Relaxed structures from a DFT study of the aqueous cleavage of the Al-F bond of AlF2(H2O)3-F by F⁻; 3 further explicit waters

They can include metastable forms and fragments. Learned potentials proposed many of the starting structures.

The reactants' complex (1 Al, 4 F, 12 H and 6 O atoms, charge -1, singlet), relaxed in B3LYP-D4 in a continuum of water:
23
pbc="F F F"
O -0.488 2.195 -1.122
Al 1.003 0.953 -0.732
O 2.418 -0.357 -0.261
O 0.296 0.598 1.076
F 1.774 1.204 -2.308
F 1.884 2.289 0.043
F -0.057 -0.357 -1.334
F -2.008 -0.253 1.556
O 1.532 -2.456 1.1
O -2.842 1.371 -0.268
O -1.035 -2.303 0.192
H -0.355 3.087 -0.766
H -1.404 1.898 -0.821
H 2.921 -0.668 -1.03
H 2.124 -1.178 0.24
H 0.497 1.308 1.703
H -0.644 0.261 1.284
H 0.576 -2.497 0.828
H 1.913 -3.306 0.832
H -2.597 0.703 0.438
H -3.312 0.868 -0.95
H -0.702 -1.687 -0.501
H -1.494 -1.672 0.8

The products' complex (1 Al, 4 F, 12 H and 6 O atoms, charge -1, singlet), relaxed in B3LYP-D4 in a continuum of water:
23
pbc="F F F"
O 0.277 -1.47 1.915
Al 0.657 -1.506 -0.061
O 1.347 0.342 0.184
O -1.108 -0.693 -0.264
F 2.283 -2.083 0.34
F -0.117 -3.095 -0.17
F -1.803 1.552 0.563
F 0.95 -1.366 -1.831
O 0.119 2.307 -1.052
O -0.146 0.608 -3.228
O -0.755 0.803 2.808
H 1.071 -1.664 2.438
H -0.108 -0.621 2.291
H 2.306 0.392 0.058
H 0.943 1.122 -0.312
H -1.834 -1.313 -0.098
H -0.685 2.152 -0.492
H -0.05 1.821 -1.893
H -1.405 0.223 0.082
H 0.445 0.809 -3.968
H 0.279 -0.149 -2.753
H -1.202 1.161 1.989
H -1.465 0.67 3.454

An intermediate (1 Al, 4 F, 12 H and 6 O atoms, charge -1, singlet), relaxed in B3LYP-D4 in a continuum of water:
23
pbc="F F F"
O -0.217 -1.008 2.372
Al -0.434 0.902 1.801
O 0.247 -2.581 0.293
O 0.203 0.209 -2.517
F -0.666 2.568 1.206
F -0.59 1.309 3.469
F -1.806 0.316 0.902
F 1.189 0.829 1.157
O -1.704 -1.352 -1.247
O -0.467 2.708 -1.466
O 2.136 -0.787 -0.726
H -0.033 -1.653 1.618
H -0.488 -2.282 -0.298
H 1.034 -2.131 -0.086
H 0.473 -1.166 3.036
H -0.015 1.095 -2.143
H 0.964 -0.109 -1.986
H -1.879 -0.758 -0.487
H -1.07 -0.829 -1.794
H -0.567 2.68 -0.485
H -1.338 2.975 -1.797
H 1.925 -0.154 -0.002
H 3.101 -0.781 -0.82

A reactant or product on its own (1 Al, 3 F, 6 H and 3 O atoms, singlet), relaxed in B3LYP-D4 in a continuum of water:
13
pbc="F F F"
O -0.589 0.543 -1.786
Al -0.108 -0.346 -0.063
O 0.599 1.457 0.57
O 0.438 -1.055 1.719
F 1.531 -0.573 -0.646
F -0.714 -1.911 -0.601
F -1.618 0.211 0.636
H -1.534 0.568 -2.011
H -0.129 0.224 -2.58
H -0.05 2.174 0.655
H 1.355 1.822 0.082
H -0.28 -1.348 2.305
H 1.099 -1.767 1.722
